Relaxed surfaces of Ag3Al2V3O12 (Ia-3d)

Miller indices refer to the conventional cell with roughly a = 12.2 Å. A slab's termination, or an adsorbate's site, needn't be the most stable one. Unless it was free, the lattice is the bulk crystal's, which may come from another functional.

A (100) slab with AgAl2V7O22 beyond the crystal's formula (Ag46Al32O202V52), relaxed in r2SCAN:
332
Lattice="17.3323 0 0 0 17.3323 0 0 0 28.858" pbc="T T F"
O 15.222 6.366 6.915
O 6.519 15.211 6.929
O 6.75 6.489 7.005
O 14.367 14.282 7.291
O 16.255 16.197 7.551
O 13.141 5.108 8.349
O 7.826 8.689 8.34
Ag 2.135 10.89 8.287
O 8.609 16.427 8.333
O 4.614 3.776 8.373
V 14.719 6.141 8.392
V 15.171 15.245 8.356
V 7.032 15.463 8.396
V 6.983 7.044 8.458
O 3.116 13.011 8.501
O 1.171 8.704 8.594
O 13.124 11.958 8.63
Ag 0.92 16.429 8.648
O 17.286 1.184 8.696
Ag 12.459 14.096 8.695
Ag 13.83 3.124 8.824
Ag 2.929 4.952 8.806
O 7.532 13.922 9.15
O 7.181 3.363 9.25
O 5.447 7.486 9.196
O 14.28 7.668 9.163
O 3.152 15.821 9.226
O 14.507 1.168 9.3
O 15.891 5.26 9.317
O 1.056 5.898 9.328
O 13.763 16.016 9.263
O 5.815 16.332 9.322
O 8.007 5.924 9.409
O 15.832 11.804 9.41
O 10.142 14.427 9.449
O 11.8 7.117 9.53
O 16.197 14.336 9.482
V 5.473 3.192 9.643
O 10.397 4.767 9.58
O 5.796 10.03 9.577
O 8.18 11.378 9.583
V 9.788 16.112 9.62
O 11.282 16.887 9.557
V 11.969 5.425 9.674
Ag 16.264 9.493 9.678
V 7.488 9.813 9.654
V 2.955 14.115 9.721
V 1.337 7.582 9.808
Ag 5.681 12.419 9.837
Al 13.076 0.213 9.93
Ag 7.554 1.014 9.908
V 16.205 1.331 9.896
O 5.128 1.473 9.878
Al 8.619 4.209 9.931
V 14.136 11.693 9.88
Al 8.979 13.052 9.944
Al 4.203 17.18 9.944
Ag 9.639 7.526 10.028
Al 0.045 4.491 10.109
Al 12.927 8.511 10.111
Al 4.489 8.765 10.117
Al 17.091 12.917 10.138
O 2.67 0.897 10.31
O 12.128 1.786 10.3
O 9.488 2.572 10.343
O 1.574 3.446 10.319
O 2.993 7.694 10.309
O 3.377 10.241 10.346
O 1.334 13.927 10.266
O 11.385 9.498 10.377
O 13.927 10.004 10.368
O 0.875 11.389 10.382
O 10.457 12.057 10.396
O 16.366 2.976 10.452
O 5.073 4.168 11.038
O 7.917 8.902 11.042
O 4.146 13.699 10.982
O 8.868 16.505 11.023
O 16.555 0.108 11.1
O 12.818 5.044 11.085
O 0.173 7.982 11.076
O 13.752 12.837 11.136
Ag 6.237 6.278 11.18
V 2.144 2.155 11.305
V 10.819 2.158 11.325
Ag 15.234 6.583 11.318
Ag 6.474 15.055 11.263
Ag 15.066 15.266 11.295
V 2.143 10.831 11.389
V 10.887 10.783 11.393
O 8.67 13.642 11.634
O 4.343 16.567 11.649
O 13.612 -0.001 11.669
O 7.998 4.336 11.655
O 17.296 5.221 11.757
O 13.054 7.779 11.77
O 5.172 8.602 11.768
O 16.526 13.007 11.844
O 10.379 0.812 12.341
O 7.803 1.551 12.336
O 5.228 11.4 12.299
O 0.883 1.651 12.398
O 3.456 2.636 12.358
O 13.825 2.707 12.419
O 11.265 3.464 12.398
O 2.707 5.188 12.392
O 10.252 7.763 12.365
O 1.658 9.56 12.45
O 9.54 10.32 12.407
O 16.442 10.252 12.406
O 2.667 12.128 12.389
O 11.419 13.855 12.395
O 1.605 16.453 12.395
O 12.155 11.28 12.476
Al 17.305 0.034 12.822
Al 4.329 4.247 12.8
Ag 9.698 5.438 12.839
Ag 7.545 11.944 12.8
Al 4.279 13.029 12.797
Al 8.747 17.286 12.843
Ag 5.419 1.041 12.865
V 7.601 3.178 12.903
Ag 16.21 3.267 12.929
Al 12.923 4.296 12.886
Ag 3.288 7.518 12.865
Al 0.044 8.649 12.879
Al 8.646 8.719 12.878
Ag 14.118 9.704 12.891
Al 13.037 12.934 12.861
Ag 1.029 14.14 12.904
V 9.805 14.054 12.913
V 3.209 16.244 12.932
Ag 11.957 16.164 12.898
V 14.034 1.101 12.961
V 1.13 5.446 13.003
V 11.859 7.505 12.981
V 5.467 9.816 12.956
V 16.215 11.838 13.054
O 5.277 5.865 13.347
O 7.728 7.099 13.329
O 5.905 13.927 13.308
O 7.106 16.401 13.34
O 5.971 3.369 13.405
O 14.53 5.248 13.424
O 15.769 7.709 13.414
O 3.395 14.596 13.421
O 13.936 14.564 13.42
O 9.603 15.693 13.417
O 16.398 15.745 13.425
O 15.668 0.906 13.452
O 12.019 5.874 13.501
O 0.958 7.091 13.517
O 7.1 9.631 13.487
O 14.585 12.04 13.569
O 12.957 0.719 14.247
O 8.679 3.534 14.178
O 0.722 4.314 14.234
O 12.234 8.614 14.219
O 4.36 9.442 14.192
O 9.426 12.999 14.189
O 3.605 17.324 14.206
O 17.326 12.228 14.298
Ag 2.167 2.142 14.429
Ag 10.833 2.109 14.429
V 6.513 6.476 14.39
Ag 10.833 10.843 14.429
Ag 2.167 10.877 14.429
V 6.499 15.162 14.385
V 15.153 6.476 14.468
V 15.167 15.162 14.473
O 8.708 0.719 14.611
O 3.611 4.314 14.624
O 9.432 8.614 14.639
O 4.34 12.228 14.56
O 12.986 3.534 14.68
O 17.306 9.442 14.666
O 12.239 12.999 14.669
O 0.728 17.324 14.652
O 3.375 7.091 15.341
O 7.081 12.04 15.288
O 5.997 0.906 15.406
O 7.136 5.248 15.434
O 9.646 5.874 15.357
O 5.897 7.709 15.444
O 14.565 9.631 15.371
O 0.938 14.596 15.437
O 7.73 14.564 15.438
O 5.268 15.745 15.433
O 12.063 15.693 15.441
O 15.694 3.369 15.453
O 16.388 5.865 15.511
O 13.937 7.099 15.529
O 14.56 16.401 15.518
O 15.76 13.927 15.55
V 5.45 11.838 15.804
V 7.631 1.101 15.897
Ag 5.455 3.267 15.929
V 3.203 5.446 15.854
V 9.806 7.505 15.877
V 16.199 9.816 15.902
V 11.86 14.054 15.945
V 1.124 16.244 15.926
Al 4.361 0.034 16.036
Ag 16.247 1.041 15.993
V 14.064 3.178 15.955
Al 8.742 4.296 15.972
Ag 11.967 5.438 16.019
Ag 1.045 7.518 15.993
Al 4.289 8.649 15.979
Al 13.02 8.719 15.98
Ag 7.547 9.704 15.967
Al 8.628 12.934 15.997
Ag 3.304 14.14 15.954
Ag 9.708 16.164 15.96
Al 12.919 17.286 16.015
Al 0.004 4.247 16.058
Ag 14.12 11.944 16.058
Al 0.054 13.029 16.061
O 7.84 2.707 16.439
O 2.675 9.56 16.408
O 9.51 11.28 16.382
O 11.286 0.812 16.517
O 13.862 1.551 16.522
O 3.451 1.651 16.46
O 0.877 2.636 16.5
O 10.401 3.464 16.46
O 1.626 5.188 16.466
O 11.413 7.763 16.493
O 5.224 10.252 16.452
O 12.125 10.32 16.451
O 1.666 12.128 16.469
O 10.246 13.855 16.463
O 2.728 16.453 16.463
O 16.437 11.4 16.559
O 5.14 13.007 17.014
O 4.369 5.221 17.101
O 8.611 7.779 17.088
O 16.493 8.602 17.09
O 8.053 -0.001 17.189
O 13.667 4.336 17.203
O 12.996 13.642 17.224
O 17.323 16.567 17.209
V 10.846 2.158 17.533
Ag 6.432 6.583 17.54
V 2.19 10.831 17.469
V 10.779 10.783 17.465
V 2.189 2.155 17.553
Ag 15.191 15.055 17.595
Ag 6.599 15.266 17.563
Ag 15.429 6.278 17.678
O 7.913 12.837 17.722
O 5.111 0.108 17.758
O 16.592 4.168 17.82
O 8.848 5.044 17.773
O 4.16 7.982 17.782
O 13.749 8.902 17.816
O 12.798 16.505 17.835
O 0.187 13.699 17.876
O 5.3 2.976 18.406
O 1.663 0.897 18.548
O 12.177 2.572 18.515
O 2.759 3.446 18.539
O 1.341 7.694 18.549
O 10.281 9.498 18.481
O 7.738 10.004 18.49
O 0.956 10.241 18.512
O 3.458 11.389 18.476
O 11.208 12.057 18.462
O 9.537 1.786 18.558
O 2.999 13.927 18.592
Al 4.288 4.491 18.749
Al 8.738 8.511 18.747
Al 17.177 8.765 18.741
Al 4.574 12.917 18.72
Ag 12.026 7.526 18.83
Al 8.59 0.213 18.928
Ag 14.111 1.014 18.95
Al 13.047 4.209 18.927
Al 12.686 13.052 18.914
Al 0.13 17.18 18.914
V 5.46 1.331 18.962
O 16.538 1.473 18.98
V 2.996 7.582 19.05
V 7.53 11.693 18.978
Ag 15.984 12.419 19.021
V 1.378 14.115 19.137
V 16.193 3.192 19.215
V 9.696 5.425 19.184
Ag 5.401 9.493 19.18
V 14.178 9.813 19.204
V 11.878 16.112 19.238
O 11.269 4.767 19.278
O 9.866 7.117 19.328
O 15.869 10.03 19.281
O 13.486 11.378 19.275
O 10.383 16.887 19.301
O 13.658 5.924 19.449
O 5.833 11.804 19.448
O 5.468 14.336 19.376
O 11.524 14.427 19.409
O 5.774 5.26 19.541
O 3.277 5.898 19.53
O 15.85 16.332 19.536
O 7.158 1.168 19.558
O 14.484 3.363 19.608
O 1.181 15.821 19.632
O 7.903 16.016 19.595
O 16.218 7.486 19.662
O 7.386 7.668 19.695
O 14.134 13.922 19.708
Ag 7.835 3.124 20.034
Ag 1.404 4.952 20.052
O 4.379 1.184 20.162
O 8.542 11.958 20.228
Ag 9.206 14.096 20.163
Ag 3.413 16.429 20.21
O 3.162 8.704 20.264
V 14.683 7.044 20.4
O 1.217 13.011 20.357
O 17.052 3.776 20.485
O 8.524 5.108 20.509
V 6.947 6.141 20.466
O 13.84 8.689 20.518
V 6.494 15.245 20.502
V 14.633 15.463 20.461
O 13.056 16.427 20.525
Ag 2.198 10.89 20.571
O 5.41 16.197 21.307
O 7.299 14.282 21.567
O 6.444 6.366 21.943
O 14.915 6.489 21.853
O 15.146 15.211 21.929

A (100) slab with AgAl2V7O22 beyond the crystal's formula (Ag46Al32O202V52, net moment 1.8 μB), relaxed in r2SCAN:
332
Lattice="17.3323 0 0 0 17.3323 0 0 0 28.858" pbc="T T F"
O 15.221 6.35 6.913
O 6.726 6.495 7.022
O 6.488 15.24 6.963
O 15.602 16.218 7.271
O 14.047 14.077 7.445
O 7.81 8.697 8.347
Ag 2.152 10.882 8.28
V 14.987 15.196 8.324
O 8.656 16.408 8.301
O 4.631 3.808 8.367
O 13.149 5.094 8.363
V 14.724 6.131 8.393
V 7.06 15.479 8.41
V 6.966 7.051 8.472
O 3.192 12.98 8.531
O 17.202 0.933 8.635
O 1.142 8.705 8.593
O 13.024 11.872 8.696
Ag 2.944 4.987 8.782
Ag 12.363 13.995 8.776
Ag 13.822 3.09 8.853
O 7.564 13.931 9.143
O 5.434 7.493 9.219
O 14.302 7.666 9.161
O 3.343 15.762 9.249
O 14.471 1.09 9.299
O 7.189 3.381 9.253
O 15.894 5.244 9.311
O 1.055 5.895 9.323
O 16.35 14.481 9.275
Ag 0.901 16.304 9.281
O 8.008 5.942 9.414
O 15.789 11.921 9.368
O 13.675 15.916 9.38
O 5.92 16.403 9.377
O 11.824 7.124 9.538
O 10.178 14.407 9.46
V 5.477 3.222 9.644
O 10.399 4.786 9.589
Ag 16.319 9.571 9.562
O 5.787 10.031 9.601
O 8.172 11.377 9.597
V 9.791 16.103 9.615
O 11.269 16.898 9.55
V 11.978 5.432 9.681
V 7.478 9.812 9.669
V 3.037 14.1 9.738
V 1.316 7.58 9.809
Ag 5.695 12.412 9.821
Ag 7.564 1.041 9.91
V 16.181 1.245 9.85
O 5.121 1.509 9.888
Al 8.622 4.229 9.935
V 14.129 11.69 9.896
Al 8.986 13.042 9.949
Al 13.038 0.191 9.967
Ag 9.659 7.558 10.003
Al 4.261 17.196 9.966
Al 0.061 4.461 10.073
Al 12.97 8.514 10.123
Al 4.47 8.773 10.137
Al 17.101 13.013 10.063
O 2.673 0.851 10.303
O 12.124 1.785 10.315
O 9.49 2.588 10.346
O 16.405 2.909 10.309
O 1.597 3.423 10.288
O 2.968 7.711 10.317
O 3.366 10.26 10.342
O 0.867 11.454 10.339
O 1.384 13.979 10.263
O 11.433 9.508 10.38
O 14.001 9.998 10.397
O 10.462 12.05 10.389
O 5.076 4.199 11.038
O 7.911 8.891 11.049
O 4.198 13.679 11.022
O 8.863 16.505 11.002
O 16.531 0.075 11.123
O 12.824 5.046 11.092
O 0.144 7.968 11.068
O 13.746 12.863 11.121
Ag 6.248 6.3 11.199
V 2.154 2.137 11.285
V 10.813 2.166 11.333
Ag 15.253 6.566 11.311
Ag 6.471 15.016 11.268
Ag 15.138 15.261 11.272
V 10.904 10.781 11.393
V 2.121 10.864 11.364
O 8.671 13.638 11.635
O 13.602 0.005 11.695
O 7.999 4.35 11.659
O 17.297 5.159 11.737
O 4.367 16.583 11.677
O 13.071 7.778 11.781
O 5.145 8.614 11.792
O 16.509 13.073 11.77
O 10.369 0.811 12.336
O 7.8 1.562 12.329
O 3.458 2.636 12.336
O 5.223 11.398 12.344
O 0.877 1.647 12.363
O 13.838 2.717 12.414
O 11.27 3.466 12.405
O 2.702 5.184 12.386
O 10.257 7.758 12.357
O 1.634 9.579 12.402
O 9.553 10.309 12.395
O 16.446 10.297 12.374
O 2.665 12.133 12.39
O 11.415 13.859 12.389
O 1.609 16.451 12.38
O 12.171 11.295 12.463
Al 17.309 0.038 12.832
Al 4.326 4.252 12.793
Ag 9.704 5.44 12.845
Al 0.032 8.66 12.848
Ag 7.553 11.939 12.825
Al 4.285 13.023 12.828
Al 8.737 17.296 12.837
Ag 5.416 1.06 12.884
V 7.596 3.189 12.901
Ag 16.22 3.257 12.89
Al 12.931 4.302 12.888
Ag 3.274 7.528 12.895
Al 8.652 8.715 12.876
Ag 14.122 9.715 12.91
Al 13.037 12.952 12.856
Ag 1.041 14.134 12.901
V 9.803 14.056 12.913
Ag 11.953 16.172 12.926
V 3.214 16.251 12.938
V 14.04 1.114 12.97
V 1.123 5.432 12.991
V 11.864 7.505 12.98
V 5.461 9.816 12.988
V 16.225 11.889 12.993
O 7.726 7.101 13.334
O 5.917 13.922 13.33
O 7.107 16.406 13.333
O 5.966 3.381 13.4
O 14.539 5.253 13.419
O 5.268 5.878 13.36
O 15.761 7.727 13.406
O 3.404 14.606 13.426
O 13.925 14.584 13.413
O 9.599 15.699 13.403
O 16.397 15.752 13.432
O 15.676 0.916 13.461
O 12.025 5.876 13.506
O 0.947 7.086 13.484
O 7.107 9.634 13.493
O 14.603 12.068 13.534
O 3.59 -0.001 14.218
O 8.67 3.539 14.18
O 0.728 4.317 14.238
O 12.228 8.613 14.222
O 4.355 9.451 14.231
O 9.424 13.007 14.194
O 12.963 0.736 14.256
O 0.001 12.257 14.25
Ag 10.833 2.112 14.429
Ag 2.167 2.162 14.429
V 6.508 6.486 14.398
Ag 2.167 10.842 14.429
Ag 10.833 10.836 14.429
V 6.507 15.171 14.388
V 15.158 6.486 14.46
V 15.158 15.171 14.47
O 0.743 -0.001 14.64
O 8.703 0.736 14.602
O 3.605 4.317 14.62
O 9.437 8.613 14.636
O 17.31 9.451 14.627
O 4.332 12.257 14.608
O 12.996 3.539 14.678
O 12.242 13.007 14.664
O 7.063 12.068 15.324
O 5.989 0.916 15.397
O 7.126 5.253 15.439
O 9.64 5.876 15.352
O 3.386 7.086 15.374
O 14.559 9.634 15.365
O 0.929 14.606 15.432
O 7.74 14.584 15.445
O 5.268 15.752 15.426
O 15.699 3.381 15.458
O 16.398 5.878 15.498
O 13.939 7.101 15.524
O 5.904 7.727 15.452
O 15.748 13.922 15.528
O 12.067 15.699 15.455
O 14.559 16.406 15.525
V 7.625 1.114 15.888
V 3.21 5.432 15.867
V 9.801 7.505 15.878
Ag 7.543 9.715 15.948
V 16.204 9.816 15.87
V 5.44 11.889 15.865
V 11.863 14.056 15.945
Ag 9.713 16.172 15.932
V 1.119 16.251 15.92
Al 4.356 0.038 16.026
Ag 16.25 1.06 15.974
V 14.069 3.189 15.957
Ag 5.445 3.257 15.968
Al 8.734 4.302 15.97
Ag 11.962 5.44 16.013
Ag 1.059 7.528 15.963
Al 4.301 8.66 16.01
Al 13.014 8.715 15.981
Ag 14.112 11.939 16.033
Al 0.048 13.023 16.03
Al 8.628 12.952 16.002
Ag 3.292 14.134 15.957
Al 12.929 17.296 16.021
Al 0.007 4.252 16.065
O 7.827 2.717 16.444
O 9.494 11.295 16.395
O 11.296 0.811 16.522
O 3.456 1.647 16.495
O 13.865 1.562 16.529
O 0.875 2.636 16.522
O 10.396 3.466 16.453
O 1.631 5.184 16.471
O 11.408 7.758 16.501
O 2.699 9.579 16.456
O 5.22 10.297 16.484
O 12.112 10.309 16.463
O 16.442 11.398 16.514
O 1.668 12.133 16.467
O 10.251 13.859 16.469
O 2.724 16.451 16.478
O 4.369 5.159 17.12
O 8.594 7.778 17.077
O 16.52 8.614 17.066
O 5.156 13.073 17.088
O 8.064 0.005 17.163
O 13.666 4.35 17.199
O 12.995 13.638 17.223
O 17.299 16.583 17.181
V 10.852 2.166 17.525
Ag 6.413 6.566 17.547
V 10.761 10.781 17.465
V 2.212 10.864 17.494
V 2.179 2.137 17.573
Ag 15.194 15.016 17.59
Ag 6.527 15.261 17.586
O 5.135 0.075 17.735
Ag 15.417 6.3 17.659
O 7.92 12.863 17.737
O 16.589 4.199 17.82
O 8.842 5.046 17.766
O 4.19 7.968 17.79
O 13.755 8.891 17.809
O 0.136 13.679 17.836
O 12.803 16.505 17.856
O 9.542 1.785 18.543
O 12.175 2.588 18.512
O 5.26 2.909 18.549
O 1.365 7.711 18.541
O 10.232 9.508 18.478
O 7.664 9.998 18.461
O 0.967 10.26 18.516
O 3.466 11.454 18.519
O 11.203 12.05 18.469
O 1.66 0.851 18.555
O 2.736 3.423 18.57
O 2.949 13.979 18.595
Al 8.695 8.514 18.735
Al 17.195 8.773 18.721
Al 4.272 4.461 18.785
Al 4.564 13.013 18.795
Al 8.627 0.191 18.891
Ag 14.101 1.041 18.948
Al 13.043 4.229 18.923
Ag 12.007 7.558 18.855
Al 12.68 13.042 18.909
Al 0.072 17.196 18.892
V 5.484 1.245 19.008
O 16.545 1.509 18.97
V 3.017 7.58 19.049
V 7.537 11.69 18.962
Ag 15.971 12.412 19.037
V 1.296 14.1 19.12
V 16.189 3.222 19.214
V 9.688 5.432 19.177
V 14.188 9.812 19.189
V 11.874 16.103 19.243
O 11.267 4.786 19.269
O 9.842 7.124 19.32
Ag 5.346 9.571 19.296
O 15.878 10.031 19.257
O 13.493 11.377 19.261
O 10.396 16.898 19.308
O 13.657 5.942 19.444
O 11.488 14.407 19.398
O 5.771 5.244 19.547
O 3.278 5.895 19.535
O 5.876 11.921 19.49
O 7.99 15.916 19.478
O 15.746 16.403 19.481
O 7.195 1.09 19.559
O 14.477 3.381 19.605
O 16.231 7.493 19.639
O 5.315 14.481 19.583
O 0.99 15.762 19.609
Ag 3.432 16.304 19.577
O 7.364 7.666 19.697
O 14.102 13.931 19.715
Ag 7.843 3.09 20.005
Ag 1.389 4.987 20.076
Ag 9.303 13.995 20.082
O 4.464 0.933 20.223
O 8.641 11.872 20.162
O 3.191 8.705 20.265
O 1.141 12.98 20.327
V 14.699 7.051 20.386
V 14.605 15.479 20.448
O 17.034 3.808 20.491
O 8.516 5.094 20.495
V 6.941 6.131 20.465
O 13.856 8.697 20.511
V 6.678 15.196 20.534
Ag 2.181 10.882 20.578
O 13.009 16.408 20.557
O 7.618 14.077 21.413
O 6.063 16.218 21.587
O 14.94 6.495 21.836
O 6.444 6.35 21.945
O 15.177 15.24 21.895

A (100) slab with Ag14V10O40 beyond the crystal's formula (Ag26Al8O88V22), relaxed in r2SCAN:
144
Lattice="12.2558 0 0 0 12.2558 0 0 0 26.8158" pbc="T T F"
Ag 6.128 3.064 7.23
Ag 0 9.192 7.23
O 8.262 2.631 7.595
O 3.994 3.497 7.595
O 10.122 8.759 7.595
O 2.134 9.624 7.595
O 10.43 0.83 7.889
O 1.825 5.298 7.889
O 7.953 6.958 7.889
O 4.303 11.426 7.889
V 9.223 1.809 8.665
V 3.033 4.319 8.665
V 9.161 7.937 8.665
V 3.095 10.447 8.665
Ag 3.943 0.668 9.292
O 5.643 1.776 9.298
O 6.613 4.352 9.298
Ag 8.312 5.46 9.292
Ag 2.184 6.796 9.292
O 0.485 7.903 9.298
O 11.771 10.48 9.298
Ag 10.071 11.588 9.292
O 8.408 0.438 9.409
O 3.848 5.69 9.409
O 9.976 6.566 9.409
O 2.28 11.818 9.409
O 9.837 2.815 9.981
O 2.419 3.313 9.981
O 8.546 8.943 9.981
O 3.709 9.441 9.981
Ag 0 3.064 10.1
Ag 6.128 9.192 10.1
V 6.128 3.064 10.322
V 0 9.192 10.322
O 11.681 0.75 10.927
O 0.574 5.378 10.927
O 6.702 6.878 10.927
O 5.553 11.506 10.927
O 3.603 1.255 11.238
O 8.653 4.873 11.238
O 2.525 7.383 11.238
O 9.73 11 11.238
O 7.449 2.55 11.304
O 4.806 3.578 11.304
O 10.934 8.678 11.304
O 1.322 9.706 11.304
Ag 7.561 0.075 11.715
Ag 4.694 6.053 11.715
Ag 10.822 6.203 11.715
Ag 1.433 12.181 11.715
Al 3.01 3.03 11.76
Al 9.246 3.098 11.76
Al 3.118 9.158 11.76
Al 9.137 9.226 11.76
V 10.669 0.096 12.046
V 1.586 6.031 12.046
V 7.714 6.224 12.046
V 4.542 12.159 12.046
O 9.548 1.337 12.444
O 1.274 2.548 12.372
O 10.982 3.58 12.372
O 2.708 4.791 12.444
O 8.836 7.465 12.444
O 4.854 8.676 12.372
O 7.402 9.708 12.372
O 3.42 10.919 12.444
O 5.504 0.514 13.333
O 6.752 5.614 13.333
O 0.624 6.642 13.333
O 11.632 11.742 13.333
V 0 3.064 13.408
Ag 6.128 3.064 13.408
Ag 0 9.192 13.408
V 6.128 9.192 13.408
O 3.578 2.44 13.482
O 8.678 3.688 13.482
O 2.55 8.568 13.482
O 9.706 9.816 13.482
O 1.727 0.356 14.372
O 11.74 1.79 14.443
O 0.516 4.338 14.443
O 10.529 5.772 14.372
O 4.401 6.484 14.372
O 6.644 7.918 14.443
O 5.612 10.465 14.443
O 7.855 11.9 14.372
V 2.968 1.478 14.769
V 9.288 4.65 14.769
V 3.16 7.605 14.769
V 9.095 10.778 14.769
Al 12.222 0.054 15.056
Ag 9.117 1.63 15.1
Ag 3.139 4.497 15.1
Al 0.034 6.074 15.056
Al 6.162 6.182 15.056
Ag 9.267 7.758 15.1
Ag 2.989 10.625 15.1
Al 6.094 12.201 15.056
O 6.642 1.742 15.511
O 5.614 4.385 15.511
O 11.742 7.87 15.511
O 0.514 10.513 15.511
O 4.319 0.539 15.578
O 7.936 5.589 15.578
O 1.809 6.667 15.578
O 10.447 11.717 15.578
O 2.314 2.49 15.888
O 9.942 3.638 15.888
O 3.814 8.617 15.888
O 8.442 9.766 15.888
V 6.128 3.064 16.494
V 0 9.192 16.494
Ag 0 3.064 16.715
Ag 6.128 9.192 16.715
O 0.249 0.645 16.835
O 12.007 5.482 16.835
O 5.879 6.773 16.835
O 6.377 11.61 16.835
O 8.754 0.784 17.407
O 3.502 5.344 17.407
O 9.63 6.912 17.407
O 2.626 11.472 17.407
Ag 3.732 0.88 17.524
O 4.839 2.579 17.517
O 7.416 3.549 17.517
Ag 8.524 5.248 17.524
Ag 2.396 7.007 17.524
O 1.288 8.707 17.517
O 10.967 9.677 17.517
Ag 9.86 11.376 17.524
V 1.255 0.031 18.151
V 11.001 6.097 18.151
V 4.873 6.159 18.151
V 7.383 12.225 18.151
O 2.234 1.239 18.927
O 10.022 4.889 18.927
O 3.894 7.366 18.927
O 8.362 11.017 18.927
O 6.561 0.93 19.221
O 5.695 5.198 19.221
O 11.823 7.058 19.221
O 0.433 11.326 19.221
Ag 6.128 3.064 19.585
Ag 0 9.192 19.585
